Relaxed structures: CaFe6Ge6

In CaFe6Ge6, one Fe atom in 18 was replaced by Mo, Ru or Pt. All runs used one cell of 39 atoms, in which the atoms and the lattice relaxed.

CaFe6Ge6 (P6/mmm), spin-polarized, relaxed in PBEsol (doubtful):
{"group": "P6/mmm", "cell": {"a": 4.997, "c": 8.002}, "sites": [["Ca", "1a", 0, 0, 0], ["Fe", "6i", 0, 0.5, 0.2511], ["Ge", "2c", "1/3", "2/3", 0], ["Ge", "2d", "1/3", "2/3", 0.5], ["Ge", "2e", 0, 0, 0.3447]]}

Mo substituting for Fe in CaFe6Ge6 (P6/mmm), 1 in 18, spin-polarized, relaxed in PBEsol (doubtful):
{"group": "Cmm2", "cell": {"a": 8.761, "b": 15.029, "c": 8.033}, "sites": [["Ca", "2a", 0, 0, 0.0004], ["Ca", "4e", 0, 0.3342, 0.9998], ["Fe", "2b", 0, 0.5, 0.2518], ["Fe", "4c", 0.25, 0.25, 0.2505], ["Fe", "4c", 0.25, 0.25, 0.7483], ["Fe", "4e", 0, 0.1683, 0.2509], ["Fe", "4e", 0, 0.1686, 0.7488], ["Fe", "8f", 0.2422, 0.0837, 0.7495], ["Fe", "8f", 0.2486, 0.0845, 0.2512], ["Ge", "2a", 0, 0, 0.3449], ["Ge", "2a", 0, 0, 0.6558], ["Ge", "4d", 0.1721, 0.5, 0.0063], ["Ge", "4d", 0.1735, 0.5, 0.4941], ["Ge", "4e", 0, 0.3318, 0.6543], ["Ge", "4e", 0, 0.3336, 0.3448], ["Ge", "8f", 0.1655, 0.1673, 0.4991], ["Ge", "8f", 0.1658, 0.1674, 0.0007], ["Mo", "2b", 0, 0.5, 0.749]]}

Ru substituting for Fe in CaFe6Ge6 (P6/mmm), 1 in 18, spin-polarized, relaxed in PBEsol (doubtful):
{"group": "Cmm2", "cell": {"a": 8.747, "b": 14.982, "c": 8.013}, "sites": [["Ca", "2a", 0, 0, 0.9993], ["Ca", "4e", 0, 0.3346, 0.0011], ["Fe", "2b", 0, 0.5, 0.7497], ["Fe", "4c", 0.25, 0.25, 0.2516], ["Fe", "4c", 0.25, 0.25, 0.749], ["Fe", "4e", 0, 0.1674, 0.7483], ["Fe", "4e", 0, 0.1676, 0.2505], ["Fe", "8f", 0.2367, 0.0838, 0.2503], ["Fe", "8f", 0.2483, 0.4165, 0.7487], ["Ge", "2a", 0, 0, 0.346], ["Ge", "2a", 0, 0, 0.6558], ["Ge", "4d", 0.1716, 0.5, 0], ["Ge", "4d", 0.1721, 0.5, 0.5002], ["Ge", "4e", 0, 0.3336, 0.6553], ["Ge", "4e", 0, 0.3337, 0.3451], ["Ge", "8f", 0.1668, 0.1674, 0.5012], ["Ge", "8f", 0.1668, 0.1676, 0.9982], ["Ru", "2b", 0, 0.5, 0.2529]]}

Pt substituting for Fe in CaFe6Ge6 (P6/mmm), 1 in 18, spin-polarized, relaxed in PBEsol (doubtful):
{"group": "Cmm2", "cell": {"a": 8.754, "b": 15.0, "c": 8.021}, "sites": [["Ca", "2a", 0, 0, 0.0006], ["Ca", "4e", 0, 0.3352, 0.9984], ["Fe", "2b", 0, 0.5, 0.2523], ["Fe", "4c", 0.25, 0.25, 0.2512], ["Fe", "4c", 0.25, 0.25, 0.7483], ["Fe", "4e", 0, 0.1666, 0.7497], ["Fe", "4e", 0, 0.1674, 0.2517], ["Fe", "8f", 0.2364, 0.0838, 0.7496], ["Fe", "8f", 0.249, 0.4157, 0.2516], ["Ge", "2a", 0, 0, 0.3433], ["Ge", "2a", 0, 0, 0.6537], ["Ge", "4d", 0.1755, 0.5, 0.0045], ["Ge", "4d", 0.1781, 0.5, 0.4976], ["Ge", "4e", 0, 0.3284, 0.6529], ["Ge", "4e", 0, 0.3341, 0.3436], ["Ge", "8f", 0.1666, 0.1678, 0.002], ["Ge", "8f", 0.1668, 0.1673, 0.4985], ["Pt", "2b", 0, 0.5, 0.7472]]}
